Relaxed point defects in BaSr2Mg2Cu2As2P2 (P-3)

Each is one defect in a periodic cell, named by the atoms that it adds and removes. Nearby atoms may have rearranged, and its site needn't be the most stable one. Unless it was free, the lattice is the bulk crystal's, which may come from another functional.

One interstitial Ba atom (As18Ba10Cu18Mg18P18Sr18, charge +2), relaxed in r2SCAN:
100
Lattice="11.1059 6.412 0 0 12.824 0 0 0 16.2532" pbc="T T T"
Ba 0 0 0.017
Mg 4.982 4.274 0.967
Mg 1.212 6.372 0.967
Mg 4.914 8.589 0.965
Mg 8.63 10.776 0.97
Mg 5.018 12.789 0.97
Mg 8.568 14.911 0.97
Mg 1.358 2.4 1.079
Mg 8.346 6.391 1.078
Mg 1.403 10.445 1.078
As 9.808 8.575 1.776
As 6.213 10.671 1.797
As 2.522 12.868 1.773
As 9.862 12.868 1.8
As 6.138 14.931 1.801
As 9.885 17.032 1.769
As 2.582 4.376 1.869
As 6.022 6.459 1.869
As 2.502 8.398 1.871
Sr 7.384 8.568 3.898
Ba 3.726 10.678 3.898
Ba 11.102 10.709 3.899
Sr 7.405 12.823 3.904
Sr 11.1 14.933 3.899
Sr 3.728 14.968 3.899
Ba 7.386 17.081 3.899
Sr 0.001 0 3.984
Sr 3.702 6.41 3.981
P 1.266 2.128 5.994
Cu 2.485 4.227 6.019
P 4.92 4.233 6.025
P 1.207 6.435 6.024
Cu 6.198 6.446 6.018
P 8.622 6.435 5.988
P 4.973 8.548 6.028
Cu 2.419 8.553 6.019
Cu 9.823 8.552 6.006
P 1.214 10.654 5.988
Cu 6.192 10.656 6.019
P 8.618 10.653 6.007
P 4.92 12.845 6.004
Cu 9.882 12.849 6.019
Cu 2.494 12.855 6.004
Cu 6.133 14.953 6.019
P 8.669 14.953 6.011
Cu 9.889 17.052 6.002
Ba 0 0 8.141
Sr 0.003 4.275 8.123
Sr 7.405 4.277 8.122
Ba 3.703 6.412 8.144
Sr 3.702 10.686 8.123
Ba 7.403 12.825 8.141
Sr 7.404 8.55 8.164
Sr 3.703 14.96 8.164
Sr 11.104 14.962 8.163
Cu 1.218 2.183 10.284
P 2.438 4.284 10.275
Cu 4.976 4.284 10.27
Cu 1.224 6.386 10.271
P 6.187 6.391 10.281
Cu 8.615 6.383 10.283
P 2.488 8.583 10.28
Cu 4.914 8.582 10.271
P 9.894 8.582 10.298
Cu 1.283 10.685 10.283
P 6.134 10.689 10.259
Cu 8.688 10.684 10.27
P 2.485 12.801 10.297
Cu 4.91 12.791 10.271
P 9.898 12.802 10.263
P 6.186 15.003 10.261
Cu 8.621 15.009 10.271
P 9.841 17.109 10.291
Sr 0 0 12.3
Sr 7.405 12.826 12.305
Ba 3.72 2.156 12.386
Sr 0.008 4.304 12.385
Sr 7.378 4.269 12.385
Sr 3.703 6.413 12.381
Ba 0.005 8.527 12.385
Ba 7.38 8.557 12.386
Sr 3.722 10.668 12.387
As 8.604 10.838 14.414
As 5.085 12.777 14.415
As 8.524 14.86 14.416
As 1.222 2.206 14.514
As 4.97 4.305 14.483
As 1.244 6.368 14.484
As 8.584 6.368 14.51
As 4.894 8.566 14.487
As 1.299 10.66 14.508
Mg 9.704 8.791 15.205
Mg 2.761 12.846 15.205
Mg 9.748 16.836 15.202
Mg 2.54 4.326 15.315
Mg 6.088 6.448 15.314
Mg 2.477 8.459 15.314
Mg 6.193 10.648 15.32
Mg 9.895 12.864 15.318
Mg 6.125 14.962 15.318

One interstitial Sr atom (As18Ba9Cu18Mg18P18Sr19, charge +2), relaxed in r2SCAN:
100
Lattice="11.1059 6.412 0 0 12.824 0 0 0 16.2532" pbc="T T T"
Sr 0 0.001 0
Mg 4.913 8.586 0.949
Mg 1.345 2.375 1.049
Mg 4.979 4.277 0.951
Mg 1.214 6.373 0.951
Mg 8.373 6.393 1.049
Mg 1.387 10.469 1.049
Mg 8.64 10.759 0.951
Mg 4.996 12.788 0.951
Mg 8.577 14.93 0.951
As 9.842 8.531 1.726
As 2.465 12.861 1.724
As 9.906 17.083 1.722
As 2.573 4.36 1.844
As 6.039 6.46 1.845
As 2.494 8.413 1.846
As 6.216 10.672 1.781
As 9.86 12.871 1.784
As 6.137 14.929 1.785
Sr 0 0 3.945
Sr 7.39 8.562 3.875
Ba 3.719 10.682 3.875
Ba 11.099 10.701 3.877
Sr 7.404 12.823 3.883
Sr 11.102 14.941 3.875
Sr 3.72 14.965 3.876
Ba 7.394 17.085 3.875
Sr 3.701 6.411 3.951
P 1.265 2.127 5.975
Cu 2.486 4.23 5.995
P 4.92 4.235 6.001
P 1.209 6.434 5.999
Cu 6.194 6.444 5.994
P 8.622 6.434 5.97
P 4.971 8.547 6.003
Cu 9.824 8.549 5.983
Cu 2.42 8.552 5.996
P 1.213 10.655 5.97
Cu 6.192 10.653 5.993
P 8.618 10.653 5.983
P 4.918 12.846 5.981
Cu 2.489 12.854 5.981
Cu 9.884 12.852 5.994
Cu 6.13 14.954 5.995
P 8.67 14.953 5.987
Cu 9.89 17.055 5.98
Ba 0 0.001 8.127
Sr 3.702 2.136 8.147
Sr 0.002 4.275 8.106
Sr 7.404 4.277 8.106
Ba 3.703 6.413 8.129
Sr -0.001 8.55 8.146
Sr 7.404 8.55 8.147
Sr 3.702 10.687 8.106
Ba 7.404 12.825 8.124
P 6.135 10.69 10.249
Cu 1.216 2.182 10.273
P 2.437 4.284 10.266
Cu 4.977 4.283 10.258
Cu 1.222 6.385 10.259
P 6.188 6.391 10.272
Cu 8.617 6.382 10.271
P 2.488 8.584 10.27
Cu 4.915 8.583 10.26
P 9.894 8.583 10.283
Cu 1.282 10.688 10.27
Cu 8.686 10.685 10.257
P 2.485 12.803 10.283
Cu 4.912 12.793 10.258
P 9.898 12.803 10.254
P 6.186 15.002 10.252
Cu 8.621 15.007 10.258
P 9.841 17.109 10.278
Sr 0.001 0.001 12.307
Sr 7.405 12.827 12.301
Ba 3.713 2.153 12.378
Sr 0.005 4.296 12.378
Sr 7.386 4.271 12.377
Sr 3.702 6.414 12.37
Ba 0.007 8.536 12.376
Ba 7.387 8.554 12.378
Sr 3.717 10.675 12.378
As 8.613 10.824 14.407
As 5.068 12.777 14.408
As 8.533 14.876 14.409
As 1.201 2.154 14.53
As 4.969 4.308 14.468
As 1.246 6.366 14.469
As 8.641 6.376 14.529
As 4.891 8.565 14.472
As 1.264 10.706 14.527
Mg 9.719 8.768 15.204
Mg 2.733 12.844 15.203
Mg 9.761 16.862 15.203
Mg 2.529 4.307 15.302
Mg 6.11 6.449 15.302
Mg 2.466 8.478 15.302
Mg 6.194 10.651 15.304
Mg 9.892 12.864 15.302
Mg 6.127 14.96 15.302

One interstitial Mg atom (As18Ba9Cu18Mg19P18Sr18, charge +2), relaxed in r2SCAN:
100
Lattice="11.1059 6.412 0 0 12.824 0 0 0 16.2532" pbc="T T T"
Mg 11.104 19.233 0.014
Mg 1.315 2.3 1.018
Mg 4.975 4.282 0.968
Mg 1.221 6.372 0.969
Mg 8.452 6.401 1.023
Mg 4.911 8.581 0.969
Mg 1.338 10.531 1.022
Mg 8.658 10.73 0.95
Mg 4.962 12.784 0.951
Mg 8.591 14.958 0.954
As 9.898 8.461 1.715
As 2.378 12.843 1.714
As 9.935 17.162 1.719
As 2.548 4.317 1.834
As 6.088 6.458 1.838
As 2.469 8.455 1.838
As 6.222 10.675 1.791
As 9.856 12.873 1.793
As 6.134 14.922 1.794
Sr 0.001 0.004 3.928
Sr 3.709 2.145 3.881
Sr 3.699 6.412 3.931
Sr 7.385 8.556 3.883
Ba 3.721 10.679 3.876
Ba 11.103 10.689 3.875
Sr 7.404 12.826 3.885
Sr 11.103 14.942 3.882
Ba 7.398 17.076 3.875
P 1.266 2.128 5.989
Cu 2.485 4.233 6.001
P 4.92 4.237 6.003
P 1.211 6.431 6.002
Cu 6.189 6.44 6.001
P 8.62 6.434 5.982
Cu 2.423 8.548 6.002
P 4.967 8.547 6.009
Cu 9.825 8.546 5.994
P 8.618 10.65 5.986
P 1.213 10.653 5.981
Cu 6.19 10.652 5.997
P 4.916 12.847 5.985
Cu 9.885 12.849 5.997
Cu 2.488 12.855 5.993
Cu 6.129 14.956 6
P 8.671 14.953 5.993
Cu 9.892 17.056 5.991
Ba 0.001 0.002 8.139
Sr -0.001 4.276 8.121
Sr 7.404 4.274 8.121
Ba 3.702 6.411 8.146
Sr 3.705 10.688 8.121
Ba 7.404 12.822 8.134
Sr 3.704 2.138 8.161
Sr -0.001 8.547 8.16
Sr 7.404 8.552 8.16
Cu 1.216 2.177 10.286
P 2.434 4.282 10.287
Cu 4.979 4.282 10.283
Cu 1.221 6.386 10.284
P 6.193 6.39 10.295
Cu 8.623 6.385 10.286
P 2.489 8.588 10.295
Cu 4.917 8.585 10.283
P 9.893 8.584 10.298
Cu 1.279 10.692 10.285
P 6.139 10.689 10.273
Cu 8.683 10.689 10.283
P 2.488 12.803 10.299
Cu 4.92 12.797 10.283
P 9.896 12.805 10.279
P 6.186 15 10.278
Cu 8.62 15.002 10.283
P 9.841 17.108 10.291
Ba 3.709 2.155 12.407
Sr 0.001 4.291 12.399
Sr 3.705 6.409 12.395
Ba 7.392 8.562 12.408
Sr 3.723 10.686 12.399
Sr 0.001 12.822 12.354
Sr 7.405 12.822 12.353
Ba 11.104 14.964 12.407
Sr 7.398 17.09 12.399
As 8.638 10.781 14.444
As 5.018 12.778 14.444
As 8.558 14.918 14.447
As 4.974 4.315 14.486
As 1.251 6.362 14.488
As 4.884 8.563 14.49
As 1.173 2.078 14.561
As 8.727 6.392 14.568
As 1.21 10.775 14.567
Mg 2.518 4.279 15.327
Mg 6.142 6.453 15.329
Mg 2.448 8.505 15.331
Mg 9.77 8.705 15.258
Mg 6.197 10.656 15.312
Mg 2.653 12.838 15.258
Mg 9.886 12.863 15.312
Mg 6.131 14.954 15.312
Mg 9.791 16.934 15.26

P in place of one Ba atom (As18Ba8Cu18Mg18P19Sr18, charge +1), relaxed in r2SCAN:
99
Lattice="11.1059 6.412 0 0 12.824 0 0 0 16.2532" pbc="T T T"
Mg 4.959 4.283 0.911
Mg 4.908 8.554 0.931
Mg 1.24 10.688 0.929
Mg 4.926 12.779 0.899
Mg 8.622 14.941 0.928
Mg 1.162 2.21 0.995
Mg 1.191 6.318 0.988
Mg 8.635 6.39 0.951
Mg 8.738 10.686 1.006
As 2.528 4.26 1.747
As 6.23 10.669 1.745
As 2.428 12.866 1.748
As 6.136 14.905 1.741
As 6.141 6.445 1.779
As 2.425 8.499 1.778
As 9.842 8.507 1.818
As 9.86 12.849 1.795
As 9.903 17.072 1.776
Sr 3.676 2.129 3.68
Ba 3.738 10.707 3.706
Sr 7.451 12.782 3.741
Sr 3.635 6.376 3.753
Sr 11.056 6.441 3.754
Sr 7.457 8.558 3.783
Sr 11.082 14.883 3.772
Ba 7.378 17.059 3.763
P 0.68 4.252 4.74
Cu 10.199 9.205 5.675
Cu 2.646 4.076 5.868
P 0.977 6.084 5.896
P 4.973 8.525 5.949
Cu 2.509 12.795 5.92
Cu 9.83 17.081 5.945
P 1.346 2.11 5.979
P 4.927 4.199 6.011
P 8.556 6.338 5.964
Cu 6.18 6.427 5.953
Cu 2.687 8.923 5.959
P 1.175 10.657 5.967
Cu 6.148 10.678 5.97
P 8.518 10.728 6.022
P 4.895 12.829 5.979
Cu 9.705 12.841 5.954
Cu 6.119 14.93 5.957
P 8.645 14.951 5.961
Sr 7.38 4.261 8.127
Ba 3.662 6.42 8.102
Ba 11.042 6.453 8.099
Sr 7.445 8.539 8.104
Sr 11.067 14.968 8.148
Sr 3.711 10.729 8.201
Sr 11.056 10.695 8.24
Ba 7.37 12.84 8.169
Sr 3.728 14.935 8.226
P 2.421 4.291 10.249
P 6.162 6.401 10.247
P 2.466 8.593 10.233
P 9.834 17.115 10.228
Cu 1.199 2.157 10.284
Cu 4.953 4.289 10.28
Cu 1.208 6.397 10.274
Cu 8.591 6.375 10.266
Cu 4.92 8.568 10.267
P 9.869 8.586 10.258
Cu 1.233 10.696 10.258
P 6.129 10.691 10.276
Cu 8.635 10.686 10.289
P 2.455 12.817 10.263
Cu 4.9 12.781 10.309
P 9.878 12.817 10.274
P 6.18 15.017 10.289
Cu 8.615 14.989 10.288
Ba 3.675 2.154 12.443
Sr 7.399 4.28 12.438
Sr 3.689 6.411 12.425
Sr 11.085 6.413 12.433
Ba 7.392 8.555 12.438
Sr 3.69 10.677 12.446
Sr 7.4 12.815 12.443
Ba 11.095 14.975 12.441
Sr 11.095 10.69 12.461
As 4.961 4.308 14.444
As 1.168 2.148 14.47
As 1.238 6.366 14.463
As 8.645 6.368 14.468
As 4.878 8.552 14.47
As 1.247 10.715 14.469
As 8.671 10.712 14.472
As 4.936 12.774 14.451
As 8.587 14.96 14.451
Mg 2.489 4.256 15.3
Mg 6.166 6.437 15.298
Mg 2.421 8.514 15.306
Mg 9.831 8.527 15.339
Mg 6.214 10.663 15.294
Mg 9.866 12.847 15.331
Mg 2.441 12.868 15.295
Mg 6.137 14.943 15.278
Mg 9.875 17.073 15.3

P in place of one Ba atom (As18Ba8Cu18Mg18P19Sr18, charge -1), loosely relaxed in r2SCAN:
99
Lattice="11.1059 6.412 0 0 12.824 0 0 0 16.2532" pbc="T T T"
Mg 1.207 2.158 0.936
Mg 1.225 6.383 0.943
Mg 8.629 6.383 0.942
Mg 4.91 8.564 0.949
Mg 1.257 10.702 0.942
Mg 8.66 10.703 0.928
Mg 4.932 12.802 0.937
Mg 8.598 14.986 0.934
Mg 4.961 4.284 0.962
As 2.502 4.269 1.784
As 6.154 6.45 1.793
As 2.435 8.518 1.799
As 9.839 8.521 1.765
As 6.216 10.685 1.775
As 2.447 12.864 1.772
As 9.841 12.868 1.769
As 6.138 14.927 1.793
As 9.913 17.094 1.775
Sr 3.716 6.383 3.837
Sr 11.092 6.454 3.834
Sr 7.423 8.559 3.846
Ba 3.762 10.712 3.807
Ba 11.071 10.678 3.837
Sr 11.055 14.929 3.793
Sr 7.395 12.823 3.875
Sr 3.667 14.922 3.87
Ba 7.431 17.078 3.873
P 1.278 10.499 5.845
P 1.23 2.165 5.923
P 8.617 6.468 5.936
Cu 2.478 4.232 5.96
P 4.919 4.218 5.986
P 1.233 6.411 5.964
Cu 6.206 6.448 5.963
Cu 2.456 8.487 5.966
P 4.976 8.523 5.974
Cu 9.898 8.48 6.036
P 8.614 10.649 6.004
Cu 6.182 10.653 6.017
P 4.876 12.817 6.011
Cu 9.905 12.864 6.012
Cu 6.081 14.946 6.01
P 8.711 14.959 5.999
Cu 2.228 12.879 6.216
Cu 9.979 17.322 6.174
P 0.7 11.631 7.633
Sr 7.456 4.312 8.131
Ba 3.719 6.38 8.132
Sr 11.099 10.604 8.127
Sr 3.62 2.105 8.175
Sr 7.477 8.515 8.162
Sr 0.011 8.583 8.188
Sr 3.663 10.677 8.154
Ba 7.394 12.833 8.155
Cu 1.036 11.008 9.814
Cu 1.173 2.095 10.25
Cu 8.677 6.402 10.24
P 2.42 4.274 10.258
Cu 4.975 4.272 10.271
Cu 1.226 6.374 10.265
P 6.199 6.402 10.261
P 2.507 8.548 10.258
Cu 4.922 8.56 10.261
P 9.889 8.581 10.296
P 6.124 10.696 10.274
Cu 8.685 10.677 10.287
Cu 4.881 12.78 10.289
P 9.896 12.806 10.281
P 6.185 15.018 10.292
Cu 8.611 15.01 10.289
P 9.758 17.131 10.347
P 2.487 12.883 10.359
Sr 11.104 19.224 12.326
Ba 3.683 2.16 12.43
Sr 7.403 4.309 12.429
Sr 3.7 6.423 12.388
Ba 7.399 8.55 12.406
Ba 0.032 8.625 12.361
Sr 3.625 10.691 12.357
Sr 11.105 10.666 12.4
Sr 7.395 12.828 12.394
As 1.185 2.152 14.479
As 4.958 4.319 14.488
As 1.243 6.383 14.466
As 8.646 6.38 14.485
As 4.879 8.563 14.478
As 1.255 10.727 14.483
As 8.657 10.728 14.469
As 4.945 12.788 14.467
As 8.592 14.977 14.464
Mg 2.484 4.268 15.307
Mg 6.165 6.453 15.311
Mg 2.431 8.543 15.3
Mg 9.841 8.539 15.29
Mg 6.181 10.674 15.287
Mg 2.464 12.86 15.289
Mg 9.87 12.867 15.281
Mg 6.139 14.95 15.3
Mg 9.893 17.088 15.291

P in place of one Ba atom (As18Ba8Cu18Mg18P19Sr18, charge -3), loosely relaxed in r2SCAN:
99
Lattice="11.1059 6.412 0 0 12.824 0 0 0 16.2532" pbc="T T T"
Mg 8.647 10.691 0.937
Mg 4.929 12.775 0.937
Mg 8.601 14.977 0.929
Mg 1.201 2.146 0.958
Mg 4.956 4.28 0.952
Mg 1.221 6.381 0.954
Mg 8.632 6.376 0.958
Mg 4.909 8.566 0.976
Mg 1.254 10.693 0.954
As 2.502 4.267 1.79
As 6.152 6.441 1.788
As 2.434 8.513 1.792
As 9.837 8.514 1.768
As 6.209 10.674 1.796
As 2.449 12.854 1.759
As 9.83 12.867 1.763
As 6.139 14.909 1.765
As 9.908 17.082 1.769
Ba 11.05 10.701 3.838
Sr 3.73 14.924 3.826
Sr 0.001 0 3.931
Sr 3.717 6.444 3.863
Sr 7.471 8.531 3.919
Ba 3.683 10.728 3.902
Sr 7.386 12.803 3.912
Sr 11.078 14.967 3.864
Ba 7.423 17.051 3.858
P 1.353 2.257 5.687
Cu 2.526 4.328 5.922
P 8.583 6.374 5.909
P 1.181 10.596 5.898
P 4.92 4.256 5.962
P 1.223 6.434 5.961
Cu 6.195 6.428 5.954
P 4.977 8.55 5.978
Cu 2.406 8.553 5.957
Cu 6.19 10.63 6.031
P 8.637 10.622 6.032
Cu 9.889 12.832 6.027
P 4.876 12.854 6.032
Cu 6.104 14.947 6.027
P 8.661 14.936 6.013
Cu 9.906 17.128 6.024
Cu 9.981 8.276 6.232
Cu 2.266 12.79 6.195
P 0.743 1.178 7.561
Sr 0.044 4.137 8.132
Sr 7.469 4.312 8.114
Ba 3.716 6.446 8.109
Sr 7.527 8.481 8.15
Sr 3.577 10.761 8.123
Sr 11.097 15.034 8.146
Sr 3.591 2.115 8.15
Ba 7.395 12.806 8.163
Cu 0.976 1.661 9.868
Cu 4.983 4.305 10.248
Cu 1.228 6.408 10.243
Cu 4.911 8.605 10.237
P 2.49 4.372 10.266
P 6.209 6.39 10.253
Cu 8.71 6.384 10.256
P 2.471 8.601 10.257
Cu 1.203 10.734 10.252
P 6.126 10.685 10.279
Cu 8.693 10.661 10.291
Cu 4.885 12.775 10.292
P 9.9 12.787 10.279
P 6.175 15.003 10.283
Cu 8.615 15.012 10.286
P 9.839 17.103 10.298
P 9.827 8.557 10.447
P 2.495 12.713 10.447
Ba 3.605 2.156 12.33
Sr 0.047 4.199 12.326
Sr 7.41 4.286 12.382
Sr 3.701 6.422 12.361
Ba 7.36 8.535 12.41
Sr 3.679 10.67 12.417
Sr 7.389 12.803 12.37
Ba 11.104 14.972 12.387
Sr 11.1 19.224 12.354
As 1.181 2.138 14.492
As 4.95 4.301 14.468
As 1.242 6.361 14.476
As 8.637 6.362 14.49
As 4.877 8.547 14.502
As 1.249 10.701 14.491
As 8.658 10.713 14.465
As 4.942 12.78 14.462
As 8.581 14.961 14.462
Mg 2.482 4.248 15.304
Mg 6.159 6.431 15.317
Mg 2.429 8.523 15.321
Mg 9.833 8.53 15.297
Mg 6.188 10.666 15.303
Mg 2.462 12.845 15.292
Mg 9.863 12.842 15.284
Mg 6.122 14.939 15.282
Mg 9.887 17.075 15.301

P in place of one Ba atom (As18Ba8Cu18Mg18P19Sr18, charge -5), loosely relaxed in r2SCAN:
99
Lattice="11.1059 6.412 0 0 12.824 0 0 0 16.2532" pbc="T T T"
Mg 4.967 4.28 0.941
Mg 8.632 6.37 0.947
Mg 8.637 10.706 0.94
Mg 4.947 12.77 0.938
Mg 8.61 14.963 0.899
Mg 1.218 2.172 0.976
Mg 1.23 6.397 0.953
Mg 4.909 8.566 0.985
Mg 1.266 10.698 0.956
As 9.829 8.513 1.746
As 6.15 14.908 1.736
As 9.907 17.065 1.747
As 2.516 4.285 1.77
As 6.16 6.442 1.783
As 2.441 8.531 1.804
As 6.197 10.664 1.816
As 2.461 12.856 1.76
As 9.848 12.867 1.752
Sr 11.08 6.4 3.838
Sr 3.699 6.398 3.877
Ba 11.039 10.664 3.864
Sr 7.42 12.789 3.914
Sr 3.737 14.885 3.872
Sr 11.079 14.938 3.872
Ba 7.394 17.039 3.851
Sr 7.482 8.529 3.952
Ba 3.653 10.781 4
P 1.331 2.151 5.593
P 8.577 6.337 5.849
Cu 2.478 4.199 5.889
P 4.916 4.189 5.948
P 1.207 6.402 5.936
P 1.105 10.531 5.927
Cu 6.19 6.424 5.952
Cu 2.417 8.52 5.966
P 4.97 8.533 5.976
Cu 6.228 10.615 6.039
P 8.63 10.633 6.025
P 5.084 12.811 5.982
Cu 9.881 12.833 6.024
Cu 6.182 14.931 6.028
P 8.668 14.938 6.012
Cu 9.851 17.089 6.017
Cu 10.146 8.124 6.294
Cu 1.282 12.722 6.619
Sr 3.434 14.758 8.026
Sr 0.001 4.124 8.104
Sr 7.431 4.328 8.146
Ba 3.694 6.346 8.068
Sr 3.566 10.729 8.14
Sr 7.663 8.393 8.196
Sr 0.028 8.595 8.178
Ba 7.422 12.787 8.167
P 0.158 0.997 8.25
Cu 9.789 6.544 9.79
Cu 0.796 11.542 9.874
Cu 1.151 2.085 10.094
P 2.419 4.231 10.233
Cu 4.883 4.225 10.213
Cu 1.247 6.331 10.234
P 6.052 6.337 10.236
P 2.55 8.438 10.238
Cu 4.925 8.511 10.195
P 9.794 17.076 10.176
P 6.133 10.642 10.257
Cu 4.932 12.767 10.297
P 9.905 12.812 10.308
P 6.182 14.972 10.28
Cu 8.612 14.954 10.286
Cu 8.662 10.696 10.366
P 2.573 12.841 10.468
P 9.896 8.749 10.656
Sr 7.434 4.358 12.246
Sr 3.701 6.386 12.329
Ba 7.371 8.437 12.332
Ba 0.086 8.649 12.266
Sr 3.649 10.637 12.307
Ba 3.687 2.155 12.371
Sr 0.045 4.3 12.41
Sr 7.41 12.804 12.37
Sr 0.058 0.123 12.478
As 8.613 14.982 14.415
As 1.214 2.183 14.537
As 4.985 4.315 14.465
As 1.25 6.411 14.468
As 8.658 6.363 14.485
As 4.888 8.557 14.494
As 1.272 10.73 14.487
As 8.647 10.715 14.486
As 4.953 12.769 14.47
Mg 2.513 4.305 15.31
Mg 6.169 6.444 15.304
Mg 2.447 8.544 15.315
Mg 9.839 8.549 15.29
Mg 6.188 10.656 15.299
Mg 2.488 12.866 15.303
Mg 9.873 12.858 15.261
Mg 6.155 14.942 15.255
Mg 9.902 17.069 15.281

P in place of one Ba atom (As18Ba8Cu18Mg18P19Sr18, charge -2, atomic moments summing to 0.6 μB), loosely relaxed in r2SCAN:
99
Lattice="11.1059 6.412 0 0 12.824 0 0 0 16.2532" pbc="T T T"
Mg 4.961 4.281 0.945
Mg 1.224 6.383 0.949
Mg 8.656 10.697 0.938
Mg 4.931 12.783 0.935
Mg 8.609 14.983 0.935
Mg 1.202 2.15 0.959
Mg 8.633 6.38 0.961
Mg 4.912 8.566 0.97
Mg 1.258 10.696 0.958
As 2.508 4.269 1.795
As 6.151 6.44 1.793
As 2.436 8.512 1.799
As 9.841 8.517 1.786
As 6.215 10.681 1.795
As 2.451 12.861 1.777
As 9.838 12.872 1.775
As 6.147 14.915 1.771
As 9.915 17.093 1.786
Ba 11.055 10.717 3.826
Sr 3.756 14.942 3.807
Sr 3.719 6.442 3.86
Sr 11.101 6.424 3.936
Sr 7.43 8.531 3.88
Ba 3.71 10.697 3.883
Sr 7.397 12.813 3.91
Sr 11.076 14.975 3.87
Ba 7.432 17.06 3.865
P 1.414 2.296 5.742
P 8.578 6.392 5.927
P 1.2 10.608 5.923
Cu 2.538 4.349 5.968
P 4.924 4.263 5.973
P 1.23 6.439 5.972
Cu 6.195 6.432 5.959
P 4.979 8.545 5.978
Cu 2.411 8.555 5.964
Cu 6.197 10.609 6.025
P 8.658 10.603 6.037
Cu 9.909 12.838 6.035
P 4.861 12.862 6.034
P 8.66 14.932 6.017
Cu 6.095 14.965 6.032
Cu 9.93 17.171 6.038
Cu 9.851 8.384 6.192
Cu 2.34 12.77 6.165
P 0.647 1.135 7.415
Ba 3.729 6.457 8.127
Sr 3.613 10.708 8.146
Sr 7.464 17.13 8.126
Sr 3.583 2.14 8.204
Sr 0.07 4.156 8.193
Sr 7.47 8.482 8.19
Ba 7.394 12.804 8.16
Sr 11.093 15.028 8.156
Cu 0.823 1.389 9.676
Cu 1.179 10.719 10.243
Cu 4.984 4.319 10.261
P 2.52 4.423 10.281
Cu 1.244 6.434 10.254
P 6.219 6.389 10.26
Cu 8.7 6.37 10.257
P 2.467 8.603 10.264
Cu 4.913 8.593 10.266
P 6.129 10.685 10.282
Cu 8.695 10.654 10.28
Cu 4.883 12.778 10.278
P 9.907 12.778 10.269
P 6.168 15.004 10.275
Cu 8.61 15.005 10.282
P 9.833 17.093 10.297
P 9.82 8.518 10.412
P 2.475 12.684 10.387
Ba 3.584 2.157 12.304
Sr 0.055 4.201 12.317
Sr 7.409 4.283 12.387
Sr 3.705 6.424 12.376
Ba 7.378 8.536 12.415
Sr 3.674 10.673 12.413
Sr 7.397 12.811 12.372
Ba 11.096 14.964 12.39
Sr 11.094 19.213 12.372
As 1.181 2.136 14.489
As 4.948 4.298 14.465
As 1.246 6.36 14.477
As 8.643 6.363 14.498
As 4.881 8.551 14.504
As 1.255 10.705 14.497
As 8.664 10.717 14.466
As 4.942 12.787 14.457
As 8.586 14.964 14.471
Mg 2.485 4.247 15.301
Mg 6.161 6.428 15.318
Mg 2.43 8.524 15.324
Mg 9.835 8.534 15.301
Mg 6.191 10.672 15.299
Mg 2.466 12.849 15.295
Mg 9.87 12.846 15.287
Mg 6.127 14.943 15.279
Mg 9.892 17.077 15.31

P in place of one Ba atom (As18Ba8Cu18Mg18P19Sr18, charge -4, atomic moments summing to 0.4 μB), loosely relaxed in r2SCAN:
99
Lattice="11.1059 6.412 0 0 12.824 0 0 0 16.2532" pbc="T T T"
Mg 4.976 4.264 0.939
Mg 8.637 6.365 0.943
Mg 8.644 10.696 0.938
Mg 4.941 12.763 0.943
Mg 8.615 14.961 0.911
Mg 1.22 2.16 0.97
Mg 1.237 6.39 0.959
Mg 4.916 8.56 0.974
Mg 1.27 10.692 0.959
As 9.837 8.505 1.75
As 6.15 14.895 1.747
As 2.525 4.271 1.778
As 6.16 6.433 1.775
As 2.45 8.525 1.81
As 6.2 10.661 1.806
As 2.453 12.851 1.776
As 9.854 12.858 1.758
As 9.915 17.068 1.753
Sr 3.707 6.395 3.878
Sr 11.066 6.415 3.87
Sr 7.466 8.532 3.924
Ba 11.062 10.643 3.861
Sr 7.426 12.784 3.903
Sr 3.717 14.867 3.895
Sr 11.078 14.951 3.881
Ba 7.406 17.029 3.854
Ba 3.66 10.792 4.003
P 1.275 2.121 5.699
Cu 2.475 4.209 5.916
P 1.213 6.407 5.939
Cu 6.189 6.424 5.949
P 8.567 6.364 5.85
P 4.91 4.176 5.954
Cu 2.432 8.513 5.983
P 4.974 8.532 5.981
P 1.105 10.548 5.976
Cu 6.242 10.616 6.029
P 8.653 10.595 6.013
P 5.092 12.807 5.971
Cu 9.887 12.834 6.014
Cu 6.194 14.923 6.024
P 8.675 14.943 6.016
Cu 9.854 17.111 6.03
Cu 9.985 8.351 6.233
Cu 1.153 12.721 6.718
Sr 3.472 14.782 8.014
Sr 0.004 4.206 8.104
Sr 7.434 4.328 8.135
Ba 3.706 6.349 8.079
Sr 3.603 10.709 8.134
P 0.005 1.21 8.201
Sr 7.633 8.407 8.201
Sr 0.033 8.589 8.179
Ba 7.43 12.777 8.152
Cu 9.74 6.517 9.788
Cu 0.809 11.519 9.832
Cu 1.168 2.103 10.065
P 2.421 4.221 10.224
Cu 4.894 4.222 10.216
Cu 1.27 6.336 10.247
Cu 4.929 8.498 10.213
P 9.809 17.08 10.174
P 6.067 6.334 10.256
P 2.554 8.443 10.251
P 6.146 10.64 10.258
Cu 8.679 10.685 10.344
Cu 4.944 12.765 10.278
P 9.914 12.805 10.312
Cu 8.612 14.946 10.269
P 6.192 14.974 10.279
P 2.566 12.846 10.383
P 9.925 8.696 10.613
Sr 7.445 4.352 12.262
Sr 3.71 6.377 12.34
Ba 7.382 8.441 12.337
Ba 0.085 8.664 12.274
Sr 3.655 10.638 12.298
Ba 3.675 2.154 12.363
Sr 0.052 4.283 12.411
Sr 7.413 12.793 12.371
Sr 0.062 0.084 12.48
As 8.615 14.968 14.42
As 1.216 2.165 14.525
As 4.989 4.301 14.46
As 1.259 6.4 14.471
As 8.669 6.358 14.478
As 4.892 8.544 14.48
As 1.279 10.726 14.484
As 8.655 10.71 14.473
As 4.955 12.764 14.462
Mg 2.518 4.286 15.31
Mg 6.176 6.434 15.299
Mg 2.454 8.541 15.314
Mg 9.843 8.543 15.294
Mg 6.19 10.647 15.291
Mg 9.88 12.849 15.268
Mg 2.493 12.857 15.312
Mg 6.156 14.93 15.264
Mg 9.906 17.06 15.281
